Relaxed structures from a DFT study of interstitial N in GaN (P63mc)

They can include metastable forms, forms that only their symmetry keeps from distorting, and reference structures, such as a clean host or a free molecule. Many lattices were held, and may come from another functional. Learned potentials proposed many of the starting structures, and made any amorphous part.

A supercell with the defect (36 Ga and 37 N atoms, charge +1, net moment 2 μB), relaxed in r2SCAN:
73
Lattice="-7.9599 2.7574 5.1846 7.9599 -2.7574 5.1846 4.7759 8.2721 5.1846" pbc="T T T"
N -0.057 1.923 1.953
Ga -1.607 0.935 2.593
Ga 1.533 1.212 2.723
N -1.572 0.915 4.541
N 4.776 0.926 4.541
N -0.01 3.695 4.55
N 6.376 -1.839 4.555
N 1.595 0.972 4.619
N -3.187 3.672 4.555
N 3.187 3.687 4.558
Ga 4.791 -0.903 5.179
Ga -3.164 1.832 5.164
Ga 6.365 1.845 5.186
Ga -0.023 1.869 5.215
Ga 3.214 1.859 5.213
Ga -1.602 4.603 5.194
Ga 1.588 4.595 5.197
Ga 4.776 4.612 5.189
Ga 3.181 7.355 5.183
N 6.799 7.101 6.77
N 4.785 -0.898 7.114
N -3.093 1.833 7.123
N 3.201 1.845 7.148
N 0.018 1.854 7.149
N 6.337 1.88 7.135
N 8.001 4.52 7.126
N -4.787 4.585 7.148
N -1.606 4.596 7.144
N 1.584 4.59 7.146
N 4.755 4.622 7.148
N -0.04 7.335 7.107
N 3.08 7.369 7.134
N 5.898 7.626 7.486
Ga 1.607 0.937 7.738
Ga 0.034 9.172 7.691
Ga -1.527 0.914 7.795
Ga 4.779 0.927 7.787
Ga 7.918 0.991 7.783
Ga 9.586 3.621 7.787
Ga -3.185 3.666 7.782
Ga -0.011 3.686 7.789
Ga 3.166 3.662 7.79
Ga 6.355 3.704 7.781
Ga 8.226 6.282 7.813
Ga -4.765 6.437 7.793
Ga -1.61 6.428 7.787
Ga 1.519 6.425 7.777
Ga 4.488 6.35 7.91
N 0.083 9.142 9.623
N 1.59 0.923 9.706
N -0.005 3.68 9.736
N 3.178 3.66 9.739
N 6.355 3.68 9.725
N 9.555 3.672 9.73
N -1.599 6.443 9.738
N 1.591 6.417 9.726
N 7.964 6.434 9.71
N -3.189 9.194 9.703
N 4.732 6.411 9.805
Ga -1.528 10.072 10.044
Ga 6.355 7.362 10.332
Ga 0 1.844 10.372
Ga 3.177 1.822 10.374
Ga 1.591 4.583 10.373
Ga 4.764 4.563 10.396
Ga 7.951 4.575 10.356
Ga 0.006 7.336 10.353
Ga 3.147 7.366 10.4
N 1.6 4.566 12.325
N 4.768 4.582 12.333
N 3.18 7.355 12.337
N 6.375 7.352 12.304
Ga 4.77 6.423 12.92

A supercell with the defect (36 Ga and 37 N atoms, charge +1, net moment 2 μB), relaxed in HSE06:
73
Lattice="-7.9599 2.7574 5.1846 7.9599 -2.7574 5.1846 4.7759 8.2721 5.1846" pbc="T T T"
N -0.054 1.921 1.955
Ga -1.606 0.934 2.593
Ga 1.534 1.213 2.724
N -1.573 0.916 4.542
N 4.775 0.925 4.542
N 6.376 -1.839 4.555
N 1.594 0.972 4.617
N -3.187 3.672 4.556
N -0.01 3.695 4.55
N 3.187 3.687 4.558
Ga 4.791 -0.903 5.18
Ga -3.165 1.832 5.164
Ga 6.365 1.846 5.185
Ga -0.023 1.869 5.215
Ga 3.213 1.859 5.212
Ga -1.602 4.602 5.193
Ga 1.588 4.595 5.196
Ga 4.776 4.612 5.188
Ga 3.18 7.355 5.182
N 6.797 7.102 6.769
N 4.785 -0.899 7.115
N -3.096 1.832 7.125
N 3.2 1.844 7.148
N 0.018 1.854 7.15
N 6.338 1.878 7.136
N 8.001 4.523 7.127
N -1.606 4.597 7.144
N 1.584 4.59 7.146
N 4.755 4.622 7.15
N -0.038 7.336 7.108
N 3.084 7.367 7.136
N -4.788 4.586 7.15
N 5.905 7.622 7.484
Ga 1.607 0.938 7.737
Ga 0.034 9.171 7.692
Ga -1.527 0.915 7.793
Ga 4.779 0.926 7.786
Ga 7.919 0.989 7.782
Ga 9.585 3.622 7.786
Ga -3.184 3.667 7.781
Ga -0.011 3.687 7.789
Ga 3.165 3.66 7.79
Ga 6.355 3.702 7.781
Ga 8.228 6.28 7.815
Ga -4.764 6.439 7.792
Ga -1.61 6.429 7.786
Ga 1.52 6.425 7.776
Ga 4.488 6.348 7.91
N 0.079 9.144 9.625
N 1.59 0.923 9.705
N -0.005 3.68 9.737
N 3.178 3.66 9.739
N 6.355 3.68 9.726
N 9.555 3.672 9.73
N -1.599 6.444 9.739
N 1.591 6.418 9.727
N 7.965 6.434 9.71
N -3.189 9.194 9.702
N 4.732 6.412 9.803
Ga -1.53 10.074 10.037
Ga 6.355 7.363 10.334
Ga 0 1.844 10.371
Ga 3.177 1.823 10.373
Ga 1.59 4.584 10.372
Ga 4.764 4.564 10.395
Ga 7.95 4.574 10.357
Ga 0.006 7.336 10.352
Ga 3.148 7.365 10.4
N 1.601 4.567 12.326
N 4.768 4.582 12.332
N 3.18 7.355 12.337
N 6.374 7.352 12.307
Ga 4.768 6.422 12.918

A supercell with the defect (36 Ga and 37 N atoms, charge +1, net moment 2 μB), relaxed in PBEsol:
73
Lattice="-7.9599 2.7574 5.1846 7.9599 -2.7574 5.1846 4.7759 8.2721 5.1846" pbc="T T T"
N -0.059 1.924 1.953
Ga -1.607 0.936 2.593
Ga 1.531 1.213 2.724
N -1.572 0.915 4.541
N 4.776 0.926 4.541
N -0.01 3.695 4.55
N 6.376 -1.839 4.555
N 1.595 0.974 4.62
N -3.187 3.672 4.555
N 3.188 3.688 4.559
Ga 4.79 -0.904 5.178
Ga -3.165 1.832 5.164
Ga 6.365 1.845 5.186
Ga -0.024 1.869 5.216
Ga 3.214 1.86 5.214
Ga -1.602 4.603 5.194
Ga 1.588 4.594 5.197
Ga 4.776 4.613 5.19
Ga 3.181 7.355 5.182
N 6.801 7.1 6.771
N 4.784 -0.898 7.114
N -3.091 1.834 7.122
N 3.201 1.845 7.149
N 0.019 1.854 7.15
N 6.337 1.88 7.135
N 8.001 4.518 7.125
N -4.788 4.584 7.149
N -1.606 4.596 7.144
N 1.583 4.59 7.146
N 4.755 4.623 7.148
N -0.04 7.335 7.106
N 3.079 7.371 7.133
N 5.901 7.625 7.492
Ga 1.608 0.936 7.738
Ga 0.033 9.172 7.69
Ga -1.526 0.914 7.795
Ga 4.779 0.927 7.787
Ga 7.919 0.993 7.784
Ga 9.587 3.621 7.788
Ga -3.186 3.667 7.782
Ga -0.011 3.687 7.79
Ga 3.166 3.662 7.791
Ga 6.354 3.705 7.781
Ga 8.228 6.28 7.81
Ga -4.765 6.437 7.794
Ga -1.61 6.429 7.787
Ga 1.519 6.424 7.777
Ga 4.487 6.352 7.911
N 0.085 9.141 9.623
N 1.59 0.922 9.705
N -0.005 3.679 9.736
N 3.178 3.659 9.739
N 6.355 3.68 9.725
N 9.556 3.671 9.73
N -1.6 6.443 9.738
N 1.591 6.417 9.726
N 7.966 6.433 9.707
N -3.188 9.195 9.702
N 4.73 6.411 9.806
Ga -1.526 10.071 10.047
Ga 6.355 7.362 10.326
Ga 0.001 1.842 10.372
Ga 3.176 1.821 10.375
Ga 1.59 4.583 10.373
Ga 4.763 4.562 10.397
Ga 7.951 4.575 10.355
Ga 0.005 7.335 10.353
Ga 3.146 7.366 10.401
N 1.601 4.566 12.325
N 4.768 4.582 12.333
N 3.18 7.355 12.337
N 6.375 7.352 12.3
Ga 4.772 6.423 12.919

A supercell with the defect (36 Ga and 37 N atoms, charge +1, net moment 2 μB), relaxed in RPBE:
73
Lattice="-7.9599 2.7574 5.1846 7.9599 -2.7574 5.1846 4.7759 8.2721 5.1846" pbc="T T T"
N -0.059 1.926 1.952
Ga -1.606 0.935 2.593
Ga 1.533 1.219 2.725
N -1.57 0.914 4.54
N 4.776 0.926 4.54
N -0.01 3.696 4.549
N 6.375 -1.839 4.556
N 1.596 0.974 4.622
N -3.186 3.672 4.556
N 3.188 3.688 4.559
Ga 4.79 -0.903 5.179
Ga -3.165 1.831 5.164
Ga 6.365 1.845 5.186
Ga -0.024 1.87 5.216
Ga 3.216 1.86 5.214
Ga -1.602 4.603 5.195
Ga 1.588 4.594 5.197
Ga 4.776 4.614 5.189
Ga 3.181 7.355 5.182
N 6.8 7.099 6.77
N 4.785 -0.897 7.114
N -3.09 1.834 7.121
N 3.203 1.844 7.15
N 6.336 1.882 7.134
N 8.001 4.516 7.125
N -4.785 4.583 7.147
N -1.606 4.597 7.144
N 1.584 4.59 7.146
N 4.756 4.622 7.146
N -0.042 7.335 7.105
N 3.077 7.371 7.131
N 0.019 1.856 7.15
N 5.897 7.627 7.493
Ga 1.608 0.936 7.737
Ga 0.034 9.172 7.686
Ga -1.524 0.914 7.796
Ga 4.781 0.926 7.789
Ga 7.918 0.995 7.783
Ga 9.588 3.618 7.788
Ga -3.185 3.665 7.781
Ga -0.011 3.688 7.79
Ga 3.167 3.661 7.791
Ga 6.354 3.706 7.781
Ga 8.231 6.279 7.815
Ga -4.763 6.435 7.794
Ga -1.611 6.428 7.788
Ga 1.516 6.424 7.777
Ga 4.482 6.347 7.912
N 0.086 9.14 9.621
N 1.589 0.924 9.706
N -0.005 3.68 9.737
N 3.178 3.659 9.739
N 6.354 3.68 9.724
N 9.556 3.672 9.731
N -1.6 6.443 9.739
N 1.591 6.416 9.726
N 7.963 6.435 9.71
N -3.191 9.195 9.702
N 4.731 6.41 9.808
Ga -1.528 10.072 10.041
Ga 6.354 7.363 10.325
Ga 0.001 1.843 10.372
Ga 3.177 1.82 10.374
Ga 1.591 4.582 10.373
Ga 4.764 4.56 10.397
Ga 7.95 4.575 10.354
Ga 0.005 7.336 10.354
Ga 3.145 7.366 10.401
N 1.602 4.563 12.324
N 4.768 4.581 12.333
N 3.179 7.356 12.338
N 6.375 7.353 12.301
Ga 4.771 6.423 12.918
